Relaxed point defects in Ga27As25N2 (P1)

Each is one defect in a periodic cell, named by the atoms that it adds and removes. Nearby atoms may have rearranged, and its site needn't be the most stable one. Unless it was free, the lattice is the bulk crystal's, which may come from another functional.

One Ga vacancy (As50Ga53N4, net moment 0.7 μB), relaxed in r2SCAN:
107
Lattice="-13.6614 -0.0098 0.0015 -5.6834 13.0196 -0.0062 4.5451 -18.2838 -13.1409" pbc="T T T"
As -1.131 -7.541 -12.859
As -7.974 -7.567 -12.839
Ga -12.555 -8.459 -12.693
Ga -5.709 -8.419 -12.67
As -5.715 -10.825 -12.278
As 1.089 -10.846 -12.258
Ga -10.242 -11.613 -12.12
Ga -3.403 -11.555 -12.039
Ga -1.125 -14.754 -11.577
Ga -7.916 -14.747 -11.575
As -10.25 -13.981 -11.624
As -3.437 -13.955 -11.603
As -13.658 -4.161 -11.486
As -6.843 -4.162 -11.475
Ga -11.348 -4.938 -11.29
Ga -4.517 -4.878 -11.274
As -11.398 -7.346 -10.858
As -4.554 -7.279 -10.843
Ga -9.117 -8.141 -10.72
Ga -2.278 -8.124 -10.748
As -9.102 -10.567 -10.254
Ga -0.129 -11.289 -10.168
Ga -6.754 -11.28 -10.122
As -2.41 -10.458 -10.116
As -12.505 -0.651 -9.668
As -5.738 -0.648 -9.663
As -10.249 -3.844 -9.412
As -3.396 -3.763 -9.386
Ga -3.315 -1.273 -9.391
Ga -7.972 -4.687 -9.334
Ga -1.131 -4.649 -9.349
Ga -10.096 -1.357 -9.33
As -7.946 -7.078 -8.896
As -1.124 -7.033 -8.901
Ga -12.504 -7.89 -8.763
Ga -5.655 -7.92 -8.757
As -5.382 -10.289 -8.364
As 1.172 -10.297 -8.375
Ga -10.254 -11.364 -8.191
N -2.305 -0.35 -7.87
N -9.137 -0.778 -7.793
Ga -7.258 -1.097 -7.715
Ga -14.017 -1.015 -7.727
As -13.719 -3.475 -7.501
As -6.861 -3.536 -7.495
Ga -11.414 -4.338 -7.334
Ga -4.573 -4.342 -7.336
As -11.427 -6.758 -6.914
As -4.577 -6.736 -6.925
Ga -9.139 -7.584 -6.842
Ga -2.295 -7.559 -6.824
As -8.094 3.056 -6.62
As -14.793 3.009 -6.474
Ga -12.434 2.306 -6.39
Ga -5.793 2.292 -6.362
Ga -10.088 -0.861 -6.146
Ga -3.298 -0.759 -6.131
As -5.74 -0.092 -5.95
As -12.517 -0.082 -5.945
As -3.414 -3.167 -5.561
As -10.269 -3.244 -5.505
Ga -7.99 -4.047 -5.404
Ga -1.149 -4.003 -5.399
As -7.983 -6.465 -4.993
As -1.152 -6.418 -4.973
Ga -11.392 5.732 -4.84
Ga -4.587 5.721 -4.828
As -4.619 3.304 -4.457
Ga -9.099 2.6 -4.437
Ga -2.279 2.596 -4.366
As -11.415 3.321 -4.433
As -9.121 0.202 -4.077
As -2.291 0.206 -4.051
Ga -13.508 -0.393 -3.676
Ga -6.697 -0.401 -3.664
As -6.833 -2.884 -3.553
Ga -4.559 -3.72 -3.454
As 0.007 -2.868 -3.541
Ga -11.405 -3.773 -3.421
As -10.221 6.879 -3.053
As -17.065 6.834 -3.033
Ga -14.767 6.017 -2.907
Ga -7.937 6.032 -2.887
As -14.766 3.609 -2.481
As -7.931 3.611 -2.509
Ga -12.529 2.543 -2.365
Ga -5.708 2.537 -2.366
Ga -10.593 -0.139 -2.074
Ga -3.778 -0.141 -2.053
N -12.539 0.519 -2.12
N -5.719 0.511 -2.107
As -16.002 10.445 -1.628
As -9.175 10.456 -1.624
Ga -13.691 9.615 -1.505
Ga -6.867 9.624 -1.5
As -13.697 7.206 -1.087
As -6.862 7.216 -1.051
Ga -4.593 6.343 -0.976
Ga -11.41 6.362 -0.993
As -11.423 3.933 -0.604
As -4.606 3.917 -0.596
Ga -13.532 0.098 -0.385
Ga -6.714 0.089 -0.371
Ga -9.107 3.229 -0.377
Ga -2.291 3.221 -0.374
As -9.122 0.801 -0.29
As -2.287 0.804 -0.287
